Relaxed structures from a DFT study of the aqueous cleavage of the B-O bond of B(OH)2-OB(OH)2 (a cluster model of B2O3) by HF with H3O⁺; 3 further explicit waters, its parts already together

They can include metastable forms and fragments. Learned potentials proposed many of the starting structures.

The reactants' complex (2 B, 1 F, 14 H and 9 O atoms, charge +1, singlet), relaxed in B3LYP-D4 in a continuum of water:
26
pbc="F F F"
O -0.297 -2.385 1.32
B -0.005 -1.567 2.392
O 0.213 -2.119 3.618
O 0.087 -0.22 2.187
B -0.355 0.626 1.199
O 0.544 1.5 0.668
O -1.662 0.627 0.765
F -0.711 -0.935 -2.7
O -0.16 2.99 -1.548
O -1.846 0.977 -1.882
O 2.53 -0.052 -0.522
O 0.83 -1.883 -1.057
H -0.337 -3.329 1.54
H 0.396 -1.466 4.311
H 0.214 2.087 -0.053
H -2.244 -0.01 1.208
H 0.158 -1.479 -1.748
H 1.973 0.594 -0.031
H 0.599 3.093 -2.144
H -0.555 3.874 -1.472
H -1.945 0.813 -0.904
H -1.311 0.091 -2.286
H 3.214 -0.335 0.105
H -1.227 1.765 -1.918
H 0.351 -2.085 -0.205
H 1.546 -1.171 -0.841

The products' complex (2 B, 1 F, 14 H and 9 O atoms, charge +1, singlet), relaxed in B3LYP-D4 in a continuum of water:
26
pbc="F F F"
O 1.112 0.173 -0.177
B 0.734 0.753 -1.365
O 1.421 1.873 -1.788
O -0.283 0.263 -2.121
B 3.806 2.53 0.639
O 3.452 3.133 -0.509
O 3.195 1.395 1.097
F 4.808 3.079 1.362
O -3.847 -1.245 0.238
O -2.027 -1.182 2.334
O -0.133 -1.88 0.783
O -1.68 -1.983 -1.264
H 1.867 0.607 0.289
H 1.111 2.234 -2.633
H 2.712 2.684 -0.99
H 3.534 1.045 1.936
H -4.267 -0.408 -0.021
H -4.581 -1.871 0.347
H -0.743 -0.54 -1.785
H -2.759 -1.129 1.672
H -0.831 -1.565 1.481
H -1.947 -0.29 2.707
H -0.695 -2.086 -0.043
H 0.41 -1.07 0.5
H -1.819 -2.746 -1.847
H -2.552 -1.774 -0.845

An intermediate (2 B, 1 F, 14 H and 9 O atoms, charge +1, singlet), relaxed in B3LYP-D4 in a continuum of water:
26
pbc="F F F"
O -2.3 0.232 1.198
B -0.969 0.527 1.416
O -0.331 -0.116 2.459
O -0.215 1.371 0.677
B -0.304 1.837 -0.67
O 1.1 2.377 -1.069
O -0.626 0.765 -1.58
F -1.162 2.948 -0.813
O -2.147 -2.429 0.168
O 2.925 0.71 -0.563
O 1.7 -1.287 0.898
O -0.013 -1.651 -1.03
H -2.711 0.742 0.484
H -0.913 -0.694 2.976
H 1.867 1.692 -0.879
H -0.664 1.037 -2.508
H -2.875 -2.679 -0.422
H -2.422 -1.583 0.581
H 0.687 -1.587 -0.297
H 2.2 -2.037 1.259
H 1.335 3.213 -0.628
H 3.265 0.285 -1.366
H 1.129 -0.953 1.626
H 2.543 -0.021 -0.018
H -0.868 -2.017 -0.591
H -0.23 -0.683 -1.309

An intermediate (2 B, 1 F, 14 H and 9 O atoms, charge +1, singlet), relaxed in B3LYP-D4 in a continuum of water:
26
pbc="F F F"
O -0.669 3.89 -0.751
B 0.256 2.929 -0.417
O 1.56 3.309 -0.187
O -0.025 1.602 -0.296
B -1.277 0.851 -0.441
O -1.642 0.183 0.816
O -1.143 -0.208 -1.45
F -2.337 1.739 -0.829
O -0.132 -3.564 0.586
O 1.923 -0.163 0.426
O 0.063 -1.264 1.91
O 0.741 -1.818 -1.227
H -1.546 3.493 -0.89
H 1.701 4.261 -0.291
H -1.92 0.828 1.485
H -1.077 0.166 -2.342
H -1.024 -3.927 0.459
H 0.428 -4.316 0.841
H -0.088 -1.153 -1.339
H 0.915 -0.897 1.521
H 1.371 0.621 0.171
H 2.832 0.142 0.57
H -0.694 -0.662 1.456
H -0.037 -2.186 1.53
H 1.39 -1.286 -0.671
H 0.431 -2.57 -0.641

An intermediate (2 B, 1 F, 14 H and 9 O atoms, charge +1, singlet), relaxed in B3LYP-D4 in a continuum of water:
26
pbc="F F F"
O 1.495 2.633 1.222
B 1.534 1.398 0.67
O 2.454 0.459 1.039
O 0.622 0.998 -0.313
B -0.813 1.57 -0.496
O -1.53 1.145 0.687
O -1.385 1.057 -1.698
F -0.649 2.983 -0.529
O -1.51 -1.649 -1.589
O -1.35 -1.388 0.993
O 1.066 -1.948 1.643
O 1.133 -1.109 -1.473
H 0.814 3.207 0.831
H 3.102 0.777 1.688
H -2.452 1.442 0.685
H -0.971 1.416 -2.497
H -1.634 -0.682 -1.772
H -2.157 -2.14 -2.118
H 1.61 -1.704 -0.871
H -1.461 -1.662 0.025
H -0.383 -1.611 1.272
H -1.438 -0.361 0.96
H 1.632 -1.157 1.51
H 1.169 -2.189 2.577
H 0.255 -1.534 -1.631
H 0.846 0.049 -0.816
